Relaxed surfaces of Lu2Ca2NaLiSi2O8F4 (P21)

Miller indices refer to the conventional cell with roughly a = 10.9 Å, b = 9.6 Å, c = 5.0 Å, beta = 90.3°. A slab's termination, or an adsorbate's site, needn't be the most stable one. Unless it was free, the lattice is the bulk crystal's, which may come from another functional.

A (100) slab (4 Ca, 8 F, 2 Li, 4 Lu, 2 Na, 16 O and 4 Si atoms), relaxed in r2SCAN:
40
Lattice="5.0016 0 0 0 9.6707 0 0 0 25.4911" pbc="T T F"
F 1.374 5.747 7.455
F 1.297 8.927 7.607
O 1.455 2.346 8.244
Lu 2.271 7.281 8.448
Na 0.083 4.253 8.528
Ca 4.94 0.743 8.657
O 3.775 6.025 9.484
O 3.821 8.565 9.556
Si 2.044 2.384 9.73
O 3.667 2.37 9.863
O 1.127 7.184 10.185
Si 4.505 7.264 10.298
O 1.324 1.096 10.529
O 1.351 3.646 10.563
Li 2.416 9.299 11.207
Ca 2.446 5.417 11.359
Lu 4.937 2.408 11.732
O 4.037 7.129 11.844
F 3.708 0.699 12.249
F 3.631 3.928 12.572
F 1.371 8.763 12.919
F 1.293 5.534 13.242
O 0.965 2.293 13.647
Lu 0.064 7.243 13.759
Ca 2.555 0.582 14.132
Li 2.586 4.464 14.284
O 3.651 8.481 14.928
O 3.677 5.932 14.963
Si 0.497 2.429 15.193
O 3.875 2.349 15.306
O 1.335 7.206 15.628
Si 2.958 7.219 15.761
O 1.181 3.73 15.935
O 1.227 1.19 16.007
Ca 0.062 5.578 16.834
Lu 2.73 2.445 17.043
Na 4.918 9.089 16.963
O 3.546 7.181 17.247
F 3.705 4.092 17.884
F 3.627 0.912 18.037

A (100) slab (4 Ca, 8 F, 2 Li, 4 Lu, 2 Na, 16 O and 4 Si atoms), relaxed in r2SCAN:
40
Lattice="5.0016 0 0 0 9.6707 0 0 0 25.7991" pbc="T T F"
F 1.002 5.606 7.721
F 0.953 8.929 7.733
O 0.931 2.452 8.369
Lu 0.018 7.226 8.524
Ca 2.417 0.778 8.733
Li 1.764 4.207 8.684
O 3.435 8.511 9.521
O 3.521 5.99 9.598
Si 0.336 2.402 9.862
O 3.731 2.28 10.027
O 1.159 7.195 10.281
Si 2.789 7.25 10.362
O 1.122 1.147 10.623
O 1.01 3.696 10.658
Ca 4.89 5.459 11.436
Na 4.908 9.077 11.358
Lu 2.441 2.427 11.862
O 3.313 7.237 11.906
F 3.677 0.831 12.575
F 3.685 4.006 12.584
F 1.155 5.667 13.225
F 1.147 8.841 13.215
O 1.518 2.401 13.893
Lu 2.391 7.262 13.937
Ca 4.943 0.624 14.363
Na 4.925 4.241 14.441
O 3.822 8.532 15.141
O 3.709 5.982 15.176
Si 2.043 2.415 15.437
O 3.673 2.36 15.518
O 1.101 7.115 15.772
Si 4.496 7.237 15.937
O 1.311 1.154 16.201
O 1.397 3.676 16.278
Ca 2.415 5.613 17.066
Li 3.068 9.042 17.115
Lu 4.814 2.391 17.275
O 3.901 7.288 17.43
F 3.83 0.771 18.078
F 3.879 4.093 18.066

A (010) slab (8 Ca, 16 F, 4 Li, 8 Lu, 4 Na, 32 O and 8 Si atoms), relaxed in r2SCAN with the first 40 atoms held:
80
Lattice="5.0016 0 0 -0.1697 10.9865 0 0 0 33.4762" pbc="T T F"
F 3.712 0.526 12.51
Ca 4.857 3.985 12.461
Ca 2.45 9.576 12.455
F 3.675 5.861 12.627
O 1.328 2.23 12.924
O 1.082 7.756 12.985
O 0.786 10.096 14.084
Lu 4.931 0.982 14.226
O 3.659 2.88 14.205
Si 2.045 2.992 14.203
O 1.504 4.538 14.17
Lu 2.435 6.521 14.237
O 3.711 8.389 14.188
Si 0.321 8.538 14.224
O 1.325 2.209 15.46
O 1.081 7.85 15.516
F 3.607 0.214 15.749
F 3.716 5.881 15.82
Na 4.867 3.975 15.997
Li 2.455 9.403 16.186
Ca 2.382 1.411 17.291
Ca -0.025 7.002 17.297
F 1.12 10.46 17.345
F 1.157 5.126 17.462
O 3.75 3.231 17.82
O 3.504 8.756 17.759
O 4.046 0.891 18.919
O 1.121 2.598 19.024
O 3.328 6.448 19.006
Si 2.786 7.994 19.039
O 1.173 8.107 19.041
Si 4.511 2.448 19.06
Lu 2.397 4.465 19.072
Lu -0.099 10.005 19.061
O 3.507 8.778 20.296
O 3.751 3.137 20.351
F 1.225 10.773 20.584
F 1.116 5.105 20.655
Na -0.035 7.011 20.832
Li 2.376 1.584 21.021
F 0.958 10.624 7.609
Ca 2.312 1.432 7.748
F 1.321 5.204 7.679
Ca -0.008 6.908 7.732
O 3.678 3.219 8.096
O 3.622 8.682 8.06
O 4.012 0.889 9.17
O 1.077 2.619 9.242
Si 4.47 2.459 9.325
O 3.371 6.424 9.298
Si 2.829 7.985 9.317
O 1.211 8.088 9.258
Lu 2.384 4.461 9.392
Lu -0.096 9.996 9.363
O 3.741 3.128 10.635
O 3.498 8.773 10.588
F 1.268 10.781 10.822
F 1.019 5.122 10.867
Na -0.061 7.034 11.236
Li 2.442 1.569 11.498
F 3.771 0.533 22.114
Ca 4.839 4.002 22.196
Ca 2.473 9.602 22.158
F 3.636 5.875 22.263
O 1.342 2.247 22.557
O 1.079 7.773 22.605
O 1.485 4.538 23.832
O 3.719 8.406 23.832
O 0.839 10.089 23.761
Lu 4.929 0.988 23.946
O 3.646 2.881 23.874
Si 2.027 2.978 23.883
Si 0.337 8.526 23.879
Lu 2.448 6.505 23.983
O 1.262 2.236 25.111
O 1.153 7.872 25.125
Li 2.462 9.44 25.209
F 3.42 10.977 25.2
F 3.649 5.745 25.478
Na 4.888 4.019 25.648

A (20-1) slab (12 Ca, 24 F, 6 Li, 12 Lu, 6 Na, 48 O and 12 Si atoms), relaxed in r2SCAN with the first 58 atoms held:
120
Lattice="9.6707 0 0 0 14.973 0 0 0 28.1933" pbc="T T F"
Li 9.227 3.851 11.411
F 3.955 5.692 11.384
Lu 7.268 7.564 11.646
F 0.833 13.169 11.6
F 4.026 13.182 11.644
F 0.716 5.534 11.673
O 7.212 12.502 11.745
Si 2.41 2.592 12.126
O 7.125 5.494 12.165
O 2.29 8.099 12.358
Si 7.245 11 12.398
O 2.377 1.09 12.779
F 5.669 0.423 12.923
F 8.861 0.411 12.88
Lu 2.432 6.028 12.877
F 5.551 8.058 12.85
F 8.79 7.9 13.14
Li 4.392 9.742 13.112
O 2.412 3.771 13.233
Ca 0.662 9.611 13.225
O 2.395 11.339 13.344
Ca 5.503 13.216 13.33
Na 9.039 13.203 13.329
Lu 7.279 1.751 13.385
O 5.965 10.929 13.442
O 6.027 3.575 13.538
O 8.557 3.645 13.475
O 8.502 10.915 13.459
Si 7.266 4.666 13.565
Si 2.431 12.324 14.628
O 3.667 6.076 14.735
O 3.722 13.346 14.718
O 1.191 13.416 14.655
Lu 2.443 0.267 14.809
O 7.23 5.652 14.849
O 1.13 6.062 14.752
Ca 0.668 3.774 14.863
Na 4.203 3.788 14.864
Ca 5.497 7.38 14.968
O 7.247 13.22 14.96
Li 9.227 7.249 15.081
F 3.955 9.09 15.054
F 0.833 1.594 15.27
F 4.026 1.607 15.314
F 0.716 8.932 15.343
Lu 7.268 10.962 15.316
O 7.212 0.928 15.415
Si 2.41 5.99 15.796
O 7.125 8.892 15.835
O 2.29 11.497 16.028
Si 7.245 14.398 16.068
O 2.377 4.488 16.449
F 8.861 3.809 16.549
Lu 2.432 9.426 16.547
F 5.551 11.457 16.52
F 5.669 3.822 16.593
F 8.79 11.299 16.81
Li 4.392 13.14 16.782
O 7.573 6.335 7.777
O 7.271 9.104 8.153
Lu 7.31 4.328 8.412
O 7.281 2.274 8.473
Si 7.37 7.625 8.732
F 5.729 12.046 9.137
F 8.802 12.177 9.061
F 5.495 4.737 9.255
Ca 5.674 9.884 9.527
Na 9 10.029 9.466
F 9.015 4.551 9.567
O 6.03 0.176 9.727
Ca 0.714 6.368 9.652
O 8.518 0.245 9.847
Si 7.231 1.286 9.77
O 6.054 7.508 9.783
O 2.549 7.763 9.755
Lu 7.275 13.378 9.806
Li 4.358 6.688 9.872
O 8.607 7.583 9.88
Si 2.488 8.876 10.92
O 1.246 9.994 10.9
O 3.756 9.953 10.975
Na 4.362 0.534 11.145
O 7.15 2.254 11.115
Ca 0.568 0.541 11.214
O 3.694 2.635 11.165
O 1.01 2.669 11.284
Ca 5.391 3.876 11.34
O 7.241 9.84 11.279
Lu 2.447 11.789 11.319
Lu 7.282 5.201 16.874
O 2.406 7.151 16.914
Ca 0.556 13.115 16.854
O 5.845 14.322 16.909
Ca 5.403 1.477 16.979
Na 9.197 1.484 17.048
O 8.529 14.356 17.029
O 2.315 14.737 17.079
O 8.592 7.038 17.218
O 6.082 6.996 17.293
Si 7.323 8.115 17.273
O 3.682 1.773 18.346
O 3.772 9.408 18.314
Li 9.193 10.302 18.321
Si 2.396 0.732 18.424
Lu 2.44 3.613 18.388
O 7.384 9.227 18.438
O 1.219 9.482 18.41
O 1.194 1.842 18.466
Ca 5.549 10.623 18.541
F 4.18 12.439 18.626
Na 4.164 6.962 18.728
Ca 0.838 7.107 18.666
F 0.66 12.253 18.938
F 3.967 4.814 19.132
F 0.893 4.944 19.056
Si 2.534 9.366 19.461
O 2.446 14.717 19.72
Lu 2.475 12.663 19.781
O 2.436 7.886 20.041
O 2.737 10.656 20.416
